Relaxed point defects in HgTiB2O6 (R-3)

Each is one defect in a periodic cell, named by the atoms that it adds and removes. Nearby atoms may have rearranged, and its site needn't be the most stable one. Unless it was free, the lattice is the bulk crystal's, which may come from another functional.

One O vacancy (B26Hg13O77Ti13), relaxed in r2SCAN:
129
Lattice="9.6769 -2.7935 5.1463 -7.2577 -6.9837 5.1463 2.4192 -9.7772 -5.1463" pbc="T T T"
Ti 4.756 -11.18 -2.599
Ti 0.023 -11.144 -2.613
Ti 2.434 -7.009 -2.569
B 0.027 -13.938 -1.485
O -0.489 -12.674 -1.453
B 7.269 -9.834 -1.458
O 4.338 -12.703 -1.383
O 6.417 -10.902 -1.442
O 1.549 -10.841 -1.434
O -1.082 -9.996 -1.419
O 3.77 -9.985 -1.409
B 2.408 -9.773 -1.435
O 1.909 -8.493 -1.394
O 3.965 -6.662 -1.383
O 1.341 -5.779 -1.399
B -0.013 -5.575 -1.437
Hg 2.415 -12.586 -0.004
Hg 7.234 -12.573 -0.008
Hg -0.006 -8.403 -0.012
Hg 4.846 -8.404 -0.003
Hg 2.372 -4.219 -0.035
Hg -2.328 -12.52 0.052
O -1.931 -16.665 1.432
O 1.06 -15.199 1.418
O 5.903 -15.168 1.436
O -1.543 -14.328 1.412
O 8.103 -14.268 1.403
O -4.35 -12.457 1.45
O 0.511 -12.481 1.435
O 3.458 -11.001 1.447
O 8.279 -10.956 1.433
O 5.672 -10.119 1.44
O -1.903 -8.288 1.43
O 7.744 -8.266 1.434
B -2.389 -7.006 1.415
B 7.246 -6.985 1.436
O 1.052 -6.814 1.443
O 5.884 -6.792 1.412
O -1.538 -5.934 1.422
O 3.26 -5.944 1.436
O 0.471 -4.097 1.421
O 5.305 -4.108 1.378
O 3.397 -2.66 1.403
O -1.372 -2.592 1.427
B -2.433 -15.384 1.458
B 2.414 -15.412 1.462
O -3.772 -15.136 1.517
O 3.285 -14.356 1.481
O 5.317 -12.473 1.47
O 10.141 -12.43 1.457
B 0.015 -11.199 1.468
B 4.815 -11.186 1.465
B 9.636 -11.16 1.488
O -1.343 -10.983 1.464
O -3.979 -10.108 1.452
O 0.864 -10.124 1.459
O 10.489 -10.077 1.491
O 2.913 -8.297 1.453
B 2.409 -7.019 1.454
B -0.015 -2.805 1.456
O 0.851 -1.759 1.515
Ti -0.008 -14.009 2.572
Ti 4.854 -13.973 2.557
Ti -2.43 -9.781 2.598
Ti 2.409 -9.792 2.589
Ti 7.241 -9.779 2.59
Ti 0.008 -5.599 2.563
Ti 4.806 -5.623 2.562
O -5.278 -7.053 3.624
O -3.233 -5.25 3.629
O 6.698 -2.932 3.62
O 1.387 -17.022 3.668
O 6.362 -16.87 3.687
O 4.31 -15.615 3.747
O -0.473 -15.531 3.702
O 1.553 -13.69 3.72
O 6.378 -13.663 3.729
O -1.068 -12.818 3.695
O 3.767 -12.84 3.731
B -2.425 -12.589 3.71
B 2.411 -12.616 3.709
B 7.241 -12.585 3.711
O -2.907 -11.302 3.711
O 1.92 -11.334 3.726
O 6.735 -11.305 3.721
O -0.861 -9.471 3.74
O 3.971 -9.479 3.736
O -5.722 -9.402 3.703
O 8.798 -9.439 3.712
O -3.486 -8.598 3.731
O 1.35 -8.608 3.734
O 6.18 -8.595 3.708
B -0.009 -8.392 3.715
B 4.823 -8.403 3.702
B -4.847 -8.346 3.686
O -0.508 -7.113 3.723
O 4.318 -7.125 3.695
O 9.157 -7.085 3.715
O 1.561 -5.283 3.722
O 6.376 -5.282 3.679
O -1.037 -4.382 3.707
O 3.774 -4.416 3.701
O 8.582 -4.372 3.685
B 2.415 -4.202 3.712
B 7.227 -4.21 3.651
B 5.053 -16.705 3.839
Hg 4.334 -18.715 4.493
Hg 0.003 -11.225 5.12
Hg 4.815 -11.219 5.144
Hg 2.418 -6.98 5.141
Hg 7.265 -6.978 5.133
Hg -2.485 -6.911 5.078
Hg 2.402 -15.358 5.192
B -2.522 -9.857 6.522
O 5.929 -9.578 6.511
O -1.676 -8.74 6.465
O 5.359 -6.856 6.5
B 4.826 -13.971 6.614
O 3.474 -13.745 6.599
O 0.842 -12.892 6.561
O 2.899 -11.029 6.563
B 2.414 -9.75 6.591
O 1.049 -9.537 6.606
O 3.262 -8.669 6.579
O 0.485 -6.925 6.585
B 4.851 -5.582 6.559
Ti -0.225 -8.448 7.534
Ti 4.903 -8.413 7.651
Ti 2.402 -12.53 7.751
